Relaxed structures from a DFT study of SF4 adsorbed on Si(111), with one H on each top Si atom

They can include metastable forms and reference structures, such as a clean host or a free molecule. Learned potentials proposed many of the starting structures, and made any amorphous part.

A slab (F4H18SSi54), relaxed in r2SCAN+rVV10 with the first 27 atoms held:
77
Lattice="11.531 0 0 -5.7655 9.9862 0 0 0 31" pbc="T T F"
H 1.922 1.11 5
H 5.766 1.11 5
H 9.609 1.11 5
H 0 4.438 5
H 3.844 4.438 5
H 7.687 4.438 5
H -1.922 7.767 5
H 1.922 7.767 5
H 5.766 7.767 5
Si 1.922 1.11 6.496
Si 5.766 1.11 6.496
Si 9.609 1.11 6.496
Si 0 4.438 6.496
Si 3.844 4.438 6.496
Si 7.687 4.438 6.496
Si -1.922 7.767 6.496
Si 1.922 7.767 6.496
Si 5.766 7.767 6.496
Si 0 0 7.28
Si 3.844 0 7.28
Si 7.687 0 7.28
Si -1.922 3.329 7.28
Si 1.922 3.329 7.28
Si 5.766 3.329 7.28
Si -3.844 6.657 7.28
Si 0 6.657 7.28
Si 3.844 6.657 7.28
Si 0 -0.001 9.629
Si 3.844 0 9.629
Si 7.688 0 9.629
Si 1.923 3.327 9.629
Si 5.766 3.328 9.632
Si 9.609 3.327 9.629
Si 0 6.659 9.624
Si 3.846 6.657 9.63
Si 7.685 6.657 9.63
Si 0.001 2.218 10.416
Si 3.845 2.218 10.421
Si 7.688 2.218 10.421
Si -1.919 5.548 10.406
Si 1.921 5.548 10.406
Si 5.766 5.545 10.426
Si -3.843 8.876 10.416
Si 0.001 8.875 10.412
Si 3.845 8.876 10.416
Si 0.001 2.217 12.768
Si 3.846 2.213 12.775
Si 7.688 2.212 12.775
Si 5.767 5.547 12.785
Si -1.914 5.551 12.753
Si 1.917 5.552 12.752
Si -3.842 8.876 12.767
Si 0.001 8.876 12.761
Si 3.844 8.876 12.767
Si 1.922 1.107 13.534
Si 5.767 1.101 13.54
Si 9.613 1.107 13.534
Si 0.002 4.438 13.523
Si 3.83 4.438 13.518
Si 7.704 4.437 13.518
Si -1.919 7.766 13.526
Si 1.922 7.766 13.526
Si 5.767 7.771 13.534
H 1.92 1.106 15.029
H 5.768 1.069 15.031
H 9.615 1.105 15.029
H 0.002 4.447 15.019
H 3.771 4.45 15.013
H 7.762 4.45 15.014
H -1.918 7.757 15.021
H 1.922 7.757 15.021
H 5.767 7.782 15.029
F 5.756 3.279 16.599
S 5.763 4.915 16.95
F 5.768 6.481 17.514
F 4.549 4.646 17.896
F 6.96 4.632 17.912

A slab (F4H18SSi54), relaxed in r2SCAN+rVV10 with the first 27 atoms held:
77
Lattice="11.531 0 0 -5.7655 9.9862 0 0 0 31" pbc="T T F"
H 1.922 1.11 5
H 5.766 1.11 5
H 9.609 1.11 5
H 0 4.438 5
H 3.844 4.438 5
H 7.687 4.438 5
H -1.922 7.767 5
H 1.922 7.767 5
H 5.766 7.767 5
Si 1.922 1.11 6.496
Si 5.766 1.11 6.496
Si 9.609 1.11 6.496
Si 0 4.438 6.496
Si 3.844 4.438 6.496
Si 7.687 4.438 6.496
Si -1.922 7.767 6.496
Si 1.922 7.767 6.496
Si 5.766 7.767 6.496
Si 0 0 7.28
Si 3.844 0 7.28
Si 7.687 0 7.28
Si -1.922 3.329 7.28
Si 1.922 3.329 7.28
Si 5.766 3.329 7.28
Si -3.844 6.657 7.28
Si 0 6.657 7.28
Si 3.844 6.657 7.28
Si 0.002 0 9.629
Si 3.843 0 9.629
Si -1.92 3.33 9.629
Si 1.922 3.329 9.629
Si 5.765 3.331 9.63
Si -3.843 6.657 9.632
Si 0 6.656 9.629
Si 3.845 6.655 9.63
Si 1.92 9.985 9.623
Si 0.001 2.219 10.416
Si 3.844 2.219 10.416
Si 7.688 2.217 10.406
Si -1.921 5.548 10.422
Si 1.922 5.547 10.416
Si 5.768 5.549 10.427
Si -3.842 8.876 10.421
Si 0.001 8.876 10.413
Si 3.842 8.877 10.405
Si 0.002 2.219 12.768
Si 3.845 2.218 12.767
Si 7.688 2.211 12.752
Si 1.923 5.548 12.768
Si 5.766 5.547 12.785
Si -1.917 5.551 12.776
Si -3.837 8.878 12.775
Si 0 8.875 12.762
Si 3.837 8.88 12.751
Si 1.924 1.111 13.534
Si 5.768 1.107 13.526
Si 9.61 1.108 13.523
Si 0.004 4.436 13.535
Si 3.841 4.434 13.535
Si 7.696 4.423 13.519
Si -1.915 7.769 13.541
Si 1.923 7.767 13.526
Si 5.758 7.78 13.516
H 1.924 1.113 15.029
H 5.776 1.112 15.021
H 9.602 1.103 15.018
H 0.007 4.434 15.03
H 3.832 4.428 15.029
H 7.714 4.363 15.014
H -1.889 7.785 15.032
H 1.931 7.772 15.022
H 5.716 7.828 15.012
F -3.791 6.678 16.556
S 6.304 5.897 16.915
F 4.928 5.157 17.488
F 5.959 7.108 17.84
F 7.121 4.997 17.897

A slab (F4H18SSi54), relaxed in r2SCAN+rVV10 with the first 27 atoms held:
77
Lattice="11.531 0 0 -5.7655 9.9862 0 0 0 31" pbc="T T F"
H 1.922 1.11 5
H 5.766 1.11 5
H 9.609 1.11 5
H 0 4.438 5
H 3.844 4.438 5
H 7.687 4.438 5
H -1.922 7.767 5
H 1.922 7.767 5
H 5.766 7.767 5
Si 1.922 1.11 6.496
Si 5.766 1.11 6.496
Si 9.609 1.11 6.496
Si 0 4.438 6.496
Si 3.844 4.438 6.496
Si 7.687 4.438 6.496
Si -1.922 7.767 6.496
Si 1.922 7.767 6.496
Si 5.766 7.767 6.496
Si 0 0 7.28
Si 3.844 0 7.28
Si 7.687 0 7.28
Si -1.922 3.329 7.28
Si 1.922 3.329 7.28
Si 5.766 3.329 7.28
Si -3.844 6.657 7.28
Si 0 6.657 7.28
Si 3.844 6.657 7.28
Si 0 0 9.629
Si 3.843 0.001 9.629
Si 7.689 0.002 9.63
Si 1.923 3.328 9.629
Si 5.766 3.329 9.632
Si 9.608 3.326 9.63
Si 0.002 6.656 9.623
Si 3.845 6.657 9.629
Si 7.686 6.657 9.629
Si 0.001 2.219 10.416
Si 3.845 2.219 10.422
Si 7.686 2.22 10.427
Si -1.919 5.548 10.405
Si 1.922 5.547 10.412
Si 5.766 5.547 10.421
Si -3.843 8.876 10.416
Si 0.001 8.874 10.405
Si 3.845 8.876 10.416
Si 0.002 2.219 12.768
Si 3.841 2.222 12.776
Si 7.689 2.218 12.785
Si 1.923 5.547 12.762
Si 5.761 5.549 12.776
Si -1.913 5.551 12.752
Si -3.843 8.876 12.768
Si 0.002 8.868 12.752
Si 3.845 8.875 12.767
Si 1.921 1.107 13.534
Si 5.761 1.095 13.518
Si 9.616 1.106 13.535
Si 0.002 4.439 13.526
Si 3.839 4.441 13.541
Si 7.697 4.45 13.517
Si -1.919 7.766 13.523
Si 1.923 7.765 13.526
Si 5.767 7.769 13.534
H 5.744 1.034 15.014
H 1.919 1.106 15.03
H 9.625 1.1 15.029
H -0.005 4.444 15.021
H 3.811 4.457 15.032
H 7.741 4.498 15.012
H -1.911 7.76 15.018
H 1.915 7.769 15.021
H 5.767 7.771 15.029
F 5.704 3.353 16.552
S 7.137 2.569 16.914
F 8.511 1.826 17.489
F 7.479 3.776 17.845
F 6.316 1.666 17.89

A slab (F4H18SSi54), relaxed in r2SCAN+rVV10 with the first 27 atoms held:
77
Lattice="11.531 0 0 -5.7655 9.9862 0 0 0 31" pbc="T T F"
H 1.922 1.11 5
H 5.766 1.11 5
H 9.609 1.11 5
H 0 4.438 5
H 3.844 4.438 5
H 7.687 4.438 5
H -1.922 7.767 5
H 1.922 7.767 5
H 5.766 7.767 5
Si 1.922 1.11 6.496
Si 5.766 1.11 6.496
Si 9.609 1.11 6.496
Si 0 4.438 6.496
Si 3.844 4.438 6.496
Si 7.687 4.438 6.496
Si -1.922 7.767 6.496
Si 1.922 7.767 6.496
Si 5.766 7.767 6.496
Si 0 0 7.28
Si 3.844 0 7.28
Si 7.687 0 7.28
Si -1.922 3.329 7.28
Si 1.922 3.329 7.28
Si 5.766 3.329 7.28
Si -3.844 6.657 7.28
Si 0 6.657 7.28
Si 3.844 6.657 7.28
Si 0.001 0.001 9.628
Si 3.845 0 9.628
Si -1.921 3.328 9.628
Si 1.923 3.329 9.629
Si 5.765 3.332 9.632
Si 0.001 6.658 9.628
Si 3.847 6.655 9.632
Si 7.685 6.656 9.631
Si 1.92 9.985 9.626
Si 0.001 2.219 10.416
Si 3.845 2.219 10.415
Si 7.688 2.217 10.409
Si -1.92 5.548 10.412
Si 1.923 5.548 10.415
Si 5.767 5.548 10.436
Si -3.842 8.876 10.412
Si 0 8.876 10.416
Si 3.843 8.876 10.409
Si 0.002 2.219 12.768
Si 3.845 2.22 12.766
Si 7.688 2.211 12.758
Si -1.916 5.548 12.762
Si 1.924 5.547 12.766
Si 5.764 5.545 12.799
Si -3.839 8.879 12.762
Si 0.001 8.876 12.767
Si 3.837 8.879 12.757
Si 1.925 1.109 13.529
Si 5.766 1.109 13.53
Si 9.611 1.109 13.526
Si 0.003 4.438 13.529
Si 3.836 4.432 13.544
Si 7.701 4.426 13.52
Si -1.92 7.766 13.528
Si 1.923 7.765 13.53
Si 5.763 7.782 13.519
H 1.925 1.104 15.025
H 5.771 1.112 15.025
H 9.605 1.105 15.021
H -0.001 4.44 15.025
H 3.807 4.415 15.036
H 7.745 4.381 15.015
H -1.919 7.766 15.022
H 1.929 7.768 15.025
H 5.746 7.843 15.015
F 5.688 5.495 16.629
S 7.1 6.331 16.945
F -3.075 7.138 17.477
F 7.487 5.171 17.918
F 6.263 7.249 17.892
